Relaxed structures from a DFT study of Ti(OMe)4 adsorbed on Si(100)-(2×1), with one H on each dimer atom

They can include metastable forms and reference structures, such as a clean host or a free molecule. Learned potentials proposed many of the starting structures, and made any amorphous part.

A slab (C4H36O4Si56Ti), relaxed in r2SCAN+rVV10 with the first 32 atoms held:
101
Lattice="10.8715 0 0 0 10.8715 0 0 0 34" pbc="T T F"
H 0.806 0.806 5.006
H 6.239 0.804 5
H 1.912 1.912 5.006
H 7.35 1.914 5
H 3.524 3.524 5.006
H 8.957 3.522 5
H 4.63 4.63 5.006
H 10.068 4.632 5
H 0.804 6.239 5
H 6.242 6.242 5.006
H 7.348 7.348 5.006
H 1.914 7.35 5
H 3.522 8.957 5
H 8.959 8.959 5.006
H 4.632 10.068 5
H 10.066 10.066 5.006
Si 0 0 5.928
Si 5.436 0 5.928
Si 2.718 2.718 5.928
Si 8.154 2.718 5.928
Si 0 5.436 5.928
Si 5.436 5.436 5.928
Si 2.718 8.154 5.928
Si 8.154 8.154 5.928
Si 4.077 1.359 7.287
Si 9.513 1.359 7.287
Si 1.359 4.077 7.287
Si 6.795 4.077 7.287
Si 4.077 6.795 7.287
Si 9.513 6.795 7.287
Si 1.359 9.513 7.287
Si 6.795 9.513 7.287
Si 8.13 0.027 8.643
Si 5.458 2.697 8.645
Si 10.846 2.742 8.642
Si 8.175 5.413 8.644
Si 2.698 5.459 8.645
Si 0.026 8.13 8.643
Si 5.412 8.174 8.644
Si 2.742 10.846 8.643
Si 1.357 1.357 9.911
Si 4.081 4.081 9.924
Si 6.792 6.791 9.921
Si 9.514 9.514 9.912
Si 6.794 1.362 10.085
Si 9.511 4.078 10.084
Si 1.364 6.796 10.086
Si 4.075 9.508 10.084
Si 2.712 2.718 11.223
Si 8.152 8.159 11.223
Si 0.002 10.869 11.23
Si 5.441 5.433 11.252
Si 8.15 2.723 11.488
Si 0 5.439 11.48
Si 2.723 8.149 11.496
Si 5.434 10.869 11.478
Si 9.587 1.282 12.715
Si 3.997 1.436 12.708
Si 1.434 4.001 12.718
Si 4.162 6.718 12.748
Si 9.431 6.875 12.709
Si 6.865 9.432 12.718
Si 1.282 9.589 12.731
Si 6.726 4.153 12.753
Si 2.211 0.516 13.938
Si 0.501 2.212 13.933
Si 4.924 3.207 13.946
Si 3.228 4.912 13.941
Si 10.351 8.666 13.933
Si 8.652 10.369 13.932
Si 7.659 5.956 13.955
Si 5.954 7.652 13.965
H 2.593 0.153 15.337
H 0.108 2.584 15.325
H 5.265 2.762 15.326
H 2.828 5.268 15.333
H 8.115 5.611 15.329
H 10.705 8.293 15.335
H 8.278 10.747 15.329
H 2.786 8.067 15.357
H 5.59 8.06 15.351
C 2.584 7.878 16.42
H 7.13 3.651 16.471
H 1.684 7.259 16.493
H 2.935 2.923 16.576
O 5.724 5.119 16.78
H 2.393 8.838 16.906
O 3.683 7.247 17.011
H 1.401 3.531 17.232
C 6.719 4.254 17.287
C 2.445 3.313 17.477
H 7.533 4.83 17.739
Ti 4.325 5.752 17.775
O 3.08 4.467 17.941
H 6.315 3.57 18.043
H 2.467 2.537 18.248
O 4.962 6.145 19.417
H 5.042 8.204 19.638
C 5.266 7.281 20.183
H 6.328 7.28 20.445
H 4.682 7.271 21.109

A slab (C4H36O4Si56Ti), relaxed in r2SCAN+rVV10 with the first 32 atoms held:
101
Lattice="10.8715 0 0 0 10.8715 0 0 0 34" pbc="T T F"
H 0.806 0.806 5.006
H 6.239 0.804 5
H 1.912 1.912 5.006
H 7.35 1.914 5
H 3.524 3.524 5.006
H 8.957 3.522 5
H 4.63 4.63 5.006
H 10.068 4.632 5
H 0.804 6.239 5
H 6.242 6.242 5.006
H 7.348 7.348 5.006
H 1.914 7.35 5
H 3.522 8.957 5
H 8.959 8.959 5.006
H 4.632 10.068 5
H 10.066 10.066 5.006
Si 0 0 5.928
Si 5.436 0 5.928
Si 2.718 2.718 5.928
Si 8.154 2.718 5.928
Si 0 5.436 5.928
Si 5.436 5.436 5.928
Si 2.718 8.154 5.928
Si 8.154 8.154 5.928
Si 4.077 1.359 7.287
Si 9.513 1.359 7.287
Si 1.359 4.077 7.287
Si 6.795 4.077 7.287
Si 4.077 6.795 7.287
Si 9.513 6.795 7.287
Si 1.359 9.513 7.287
Si 6.795 9.513 7.287
Si 8.129 0.025 8.644
Si 5.459 2.695 8.643
Si 10.848 2.742 8.644
Si 8.176 5.413 8.644
Si 2.696 5.458 8.645
Si 0.025 8.13 8.642
Si 5.413 8.176 8.644
Si 2.743 10.847 8.643
Si 1.36 1.358 9.914
Si 4.078 4.075 9.92
Si 6.794 6.794 9.92
Si 9.513 9.512 9.913
Si 6.793 1.361 10.086
Si 9.51 4.076 10.085
Si 1.358 6.794 10.084
Si 4.079 9.512 10.085
Si 10.87 0 11.226
Si 2.719 2.713 11.233
Si 5.436 5.434 11.238
Si 8.157 8.154 11.23
Si 5.438 0 11.487
Si 8.151 2.719 11.489
Si 10.869 5.436 11.484
Si 2.718 8.152 11.483
Si 9.586 1.276 12.721
Si 3.998 1.43 12.731
Si 1.433 3.997 12.72
Si 6.72 4.158 12.737
Si 4.152 6.719 12.728
Si 9.433 6.87 12.726
Si 6.879 9.438 12.723
Si 1.277 9.586 12.715
Si 2.2 0.502 13.939
Si 0.502 2.208 13.938
Si 4.924 3.223 13.946
Si 3.218 4.925 13.941
Si 5.946 7.653 13.936
Si 10.37 8.653 13.944
Si 7.649 5.949 13.959
Si 8.668 10.36 13.952
H 2.559 0.118 15.337
H 0.126 2.584 15.335
H 5.295 2.845 15.345
H 2.823 5.292 15.334
H 5.56 8.06 15.316
H 10.784 8.255 15.317
H 8.291 10.762 15.337
H 8.025 5.577 15.354
H 5.334 10.546 15.586
H 5.469 5.466 16.254
H 6.27 0.645 16.744
C 5.458 10.788 16.651
H 4.532 0.378 17.006
H 9.971 10.096 17.048
H 4.331 6.56 17.069
C 5.228 5.947 17.21
O 8.531 8.64 17.239
O 5.729 9.635 17.39
O 6.312 6.715 17.646
C 9.687 9.279 17.721
H 10.517 8.567 17.764
H 5.009 5.16 17.938
Ti 6.891 8.39 17.977
H 9.527 9.692 18.723
O 7.092 8.579 19.759
H 6.829 6.765 20.718
C 7.043 7.817 20.934
H 8.003 7.876 21.456
H 6.264 8.204 21.598

A slab (C4H36O4Si56Ti), relaxed in r2SCAN+rVV10 with the first 32 atoms held:
101
Lattice="10.8715 0 0 0 10.8715 0 0 0 34" pbc="T T F"
H 0.806 0.806 5.006
H 6.239 0.804 5
H 1.912 1.912 5.006
H 7.35 1.914 5
H 3.524 3.524 5.006
H 8.957 3.522 5
H 4.63 4.63 5.006
H 10.068 4.632 5
H 0.804 6.239 5
H 6.242 6.242 5.006
H 7.348 7.348 5.006
H 1.914 7.35 5
H 3.522 8.957 5
H 8.959 8.959 5.006
H 4.632 10.068 5
H 10.066 10.066 5.006
Si 0 0 5.928
Si 5.436 0 5.928
Si 2.718 2.718 5.928
Si 8.154 2.718 5.928
Si 0 5.436 5.928
Si 5.436 5.436 5.928
Si 2.718 8.154 5.928
Si 8.154 8.154 5.928
Si 4.077 1.359 7.287
Si 9.513 1.359 7.287
Si 1.359 4.077 7.287
Si 6.795 4.077 7.287
Si 4.077 6.795 7.287
Si 9.513 6.795 7.287
Si 1.359 9.513 7.287
Si 6.795 9.513 7.287
Si 8.13 0.024 8.643
Si 5.459 2.695 8.644
Si 10.848 2.742 8.642
Si 8.177 5.414 8.644
Si 2.695 5.459 8.644
Si 0.024 8.13 8.644
Si 5.413 8.178 8.643
Si 2.743 10.848 8.644
Si 1.36 1.36 9.914
Si 4.077 4.077 9.918
Si 6.795 6.797 9.918
Si 9.512 9.512 9.915
Si 6.793 1.359 10.085
Si 9.515 4.078 10.084
Si 1.361 6.795 10.085
Si 4.078 9.511 10.086
Si 0.001 0 11.226
Si 2.716 2.718 11.232
Si 5.435 5.439 11.233
Si 8.154 8.156 11.235
Si 5.434 -0.001 11.488
Si 8.155 2.718 11.48
Si 0.004 5.435 11.486
Si 2.721 8.152 11.488
Si 9.594 1.286 12.716
Si 3.995 1.434 12.725
Si 1.44 4.001 12.728
Si 6.719 4.153 12.719
Si 4.151 6.711 12.733
Si 9.439 6.872 12.725
Si 6.873 9.439 12.732
Si 1.285 9.595 12.72
Si 2.202 0.512 13.949
Si 0.501 2.219 13.946
Si 4.933 3.22 13.936
Si 7.65 5.939 13.942
Si 5.947 7.642 13.944
Si 10.37 8.663 13.94
Si 8.671 10.369 13.939
Si 3.226 4.922 13.961
H 2.577 0.109 15.334
H 0.088 2.615 15.32
H 5.341 2.813 15.309
H 8.031 5.564 15.337
H 5.576 8.014 15.344
H 10.748 8.291 15.337
H 8.31 10.751 15.337
H 2.847 5.3 15.353
H 5.486 0.279 15.515
H 5.281 5.447 16.483
C 5.322 0.005 16.566
H 4.574 10.078 16.6
H 0.759 0.507 17.009
H 6.264 10.494 16.969
H 6.31 4.205 17.225
O 4.904 1.117 17.3
O 2.066 2.067 17.309
C 5.403 4.804 17.365
O 4.272 4 17.524
C 0.952 1.319 17.721
H 0.067 1.961 17.756
Ti 3.744 2.32 17.945
H 5.54 5.45 18.239
H 1.108 0.883 18.714
O 3.714 2.061 19.727
H 5.136 0.718 20.384
C 4.403 1.434 20.772
H 3.697 0.898 21.413
H 4.927 2.177 21.381

A slab (C4H36O4Si56Ti), relaxed in r2SCAN+rVV10 with the first 32 atoms held:
101
Lattice="10.8715 0 0 0 10.8715 0 0 0 34" pbc="T T F"
H 0.806 0.806 5.006
H 6.239 0.804 5
H 1.912 1.912 5.006
H 7.35 1.914 5
H 3.524 3.524 5.006
H 8.957 3.522 5
H 4.63 4.63 5.006
H 10.068 4.632 5
H 0.804 6.239 5
H 6.242 6.242 5.006
H 7.348 7.348 5.006
H 1.914 7.35 5
H 3.522 8.957 5
H 8.959 8.959 5.006
H 4.632 10.068 5
H 10.066 10.066 5.006
Si 0 0 5.928
Si 5.436 0 5.928
Si 2.718 2.718 5.928
Si 8.154 2.718 5.928
Si 0 5.436 5.928
Si 5.436 5.436 5.928
Si 2.718 8.154 5.928
Si 8.154 8.154 5.928
Si 4.077 1.359 7.287
Si 9.513 1.359 7.287
Si 1.359 4.077 7.287
Si 6.795 4.077 7.287
Si 4.077 6.795 7.287
Si 9.513 6.795 7.287
Si 1.359 9.513 7.287
Si 6.795 9.513 7.287
Si 8.131 0.024 8.643
Si 5.459 2.696 8.643
Si 10.85 2.741 8.644
Si 8.179 5.413 8.644
Si 2.694 5.458 8.644
Si 0.023 8.13 8.644
Si 5.412 8.177 8.643
Si 2.74 10.849 8.643
Si 1.359 1.359 9.919
Si 4.076 4.076 9.918
Si 6.796 6.796 9.915
Si 9.512 9.512 9.917
Si 6.798 1.363 10.082
Si 9.518 4.081 10.085
Si 1.354 6.79 10.085
Si 4.073 9.509 10.082
Si 2.717 2.719 11.236
Si 5.437 5.437 11.23
Si 8.155 8.152 11.232
Si -0.001 10.87 11.233
Si 5.436 0 11.473
Si 8.16 2.724 11.483
Si 0 5.436 11.499
Si 2.711 8.148 11.483
Si 9.592 1.286 12.725
Si 4.006 1.429 12.717
Si 1.438 3.997 12.74
Si 6.728 4.161 12.722
Si 4.149 6.715 12.721
Si 9.431 6.875 12.735
Si 6.866 9.441 12.714
Si 1.274 9.578 12.726
Si 2.22 0.49 13.931
Si 0.521 2.193 13.946
Si 4.946 3.216 13.929
Si 3.244 4.915 13.943
Si 7.633 5.961 13.948
Si 5.931 7.658 13.931
Si 8.649 10.374 13.934
Si 10.346 8.671 13.951
H 2.599 0.109 15.326
H 5.334 2.837 15.322
H 2.894 5.269 15.347
H 5.551 8.039 15.326
H 8.267 10.755 15.328
H 0.174 2.542 15.352
H 7.985 5.621 15.352
H 10.688 8.309 15.353
H 2.352 7.893 15.671
H 8.548 3.227 15.901
H 2.673 2.671 16.237
O 9.917 4.56 16.646
O 1.149 6.608 16.721
C 2.144 7.59 16.705
C 8.962 3.554 16.862
H 3.079 7.222 17.143
C 2.726 2.923 17.302
H 1.818 8.475 17.261
H 9.4 2.679 17.356
H 3.72 3.333 17.507
H 8.14 3.931 17.48
O 1.737 3.846 17.64
Ti 0.508 5.14 17.553
H 2.595 2.002 17.878
O 0.067 5.492 19.265
H 1.161 4.327 20.572
C 0.402 5.118 20.572
H 10.386 4.751 21.096
H 0.795 5.979 21.121

A slab (C4H36O4Si56Ti), relaxed in r2SCAN+rVV10 with the first 32 atoms held:
101
Lattice="10.8715 0 0 0 10.8715 0 0 0 34" pbc="T T F"
H 0.806 0.806 5.006
H 6.239 0.804 5
H 1.912 1.912 5.006
H 7.35 1.914 5
H 3.524 3.524 5.006
H 8.957 3.522 5
H 4.63 4.63 5.006
H 10.068 4.632 5
H 0.804 6.239 5
H 6.242 6.242 5.006
H 7.348 7.348 5.006
H 1.914 7.35 5
H 3.522 8.957 5
H 8.959 8.959 5.006
H 4.632 10.068 5
H 10.066 10.066 5.006
Si 0 0 5.928
Si 5.436 0 5.928
Si 2.718 2.718 5.928
Si 8.154 2.718 5.928
Si 0 5.436 5.928
Si 5.436 5.436 5.928
Si 2.718 8.154 5.928
Si 8.154 8.154 5.928
Si 4.077 1.359 7.287
Si 9.513 1.359 7.287
Si 1.359 4.077 7.287
Si 6.795 4.077 7.287
Si 4.077 6.795 7.287
Si 9.513 6.795 7.287
Si 1.359 9.513 7.287
Si 6.795 9.513 7.287
Si 8.138 0.007 8.638
Si 5.452 2.713 8.641
Si 10.847 2.743 8.644
Si 8.178 5.411 8.646
Si 2.709 5.455 8.646
Si 0.016 8.135 8.647
Si 5.41 8.178 8.644
Si 2.739 10.848 8.643
Si 1.357 1.358 9.916
Si 6.791 6.794 9.916
Si 9.496 9.496 9.947
Si 6.799 1.362 10.036
Si 4.097 4.1 9.953
Si 9.514 4.076 10.088
Si 1.365 6.793 10.063
Si 4.074 9.512 10.086
Si 2.715 2.724 11.229
Si 0.001 10.865 11.238
Si 5.481 5.453 11.29
Si 8.126 8.125 11.27
Si 5.437 0.039 11.442
Si 8.141 2.689 11.454
Si 0.007 5.456 11.469
Si 2.711 8.143 11.48
Si 9.587 1.286 12.719
Si 3.997 1.441 12.716
Si 1.433 4.013 12.711
Si 6.763 4.12 12.732
Si 9.425 6.843 12.733
Si 6.867 9.496 12.696
Si 1.279 9.58 12.732
Si 4.144 6.711 12.754
Si 2.204 0.514 13.932
Si 0.507 2.222 13.929
Si 4.935 3.22 13.94
Si 10.355 8.645 13.942
Si 8.668 10.369 13.948
Si 3.215 4.915 13.962
Si 5.36 8.283 14.014
Si 8.09 5.483 14.105
H 4.301 9.26 14.413
H 9.151 4.503 14.544
H 2.577 0.158 15.336
H 0.143 2.588 15.332
H 5.283 2.822 15.339
H 2.783 5.291 15.338
H 10.728 8.284 15.344
H 8.281 10.749 15.343
O 6.054 7.872 15.522
H 8.257 2.818 15.737
H 5.727 9.803 16.252
Ti 6.884 6.006 16.404
C 5.661 8.77 16.598
C 7.943 3.067 16.756
O 7.477 4.381 16.808
O 5.117 5.769 16.849
H 4.64 8.54 16.905
H 7.153 2.374 17.058
H 3.625 4.425 17.258
H 8.802 2.946 17.422
O 7.975 7.026 17.426
H 6.355 8.616 17.419
C 4.51 4.862 17.731
H 5.193 4.049 18.003
H 9.916 7.388 17.964
H 9.336 5.74 18.3
C 9.055 6.798 18.293
H 4.193 5.374 18.646
H 8.793 7.102 19.311
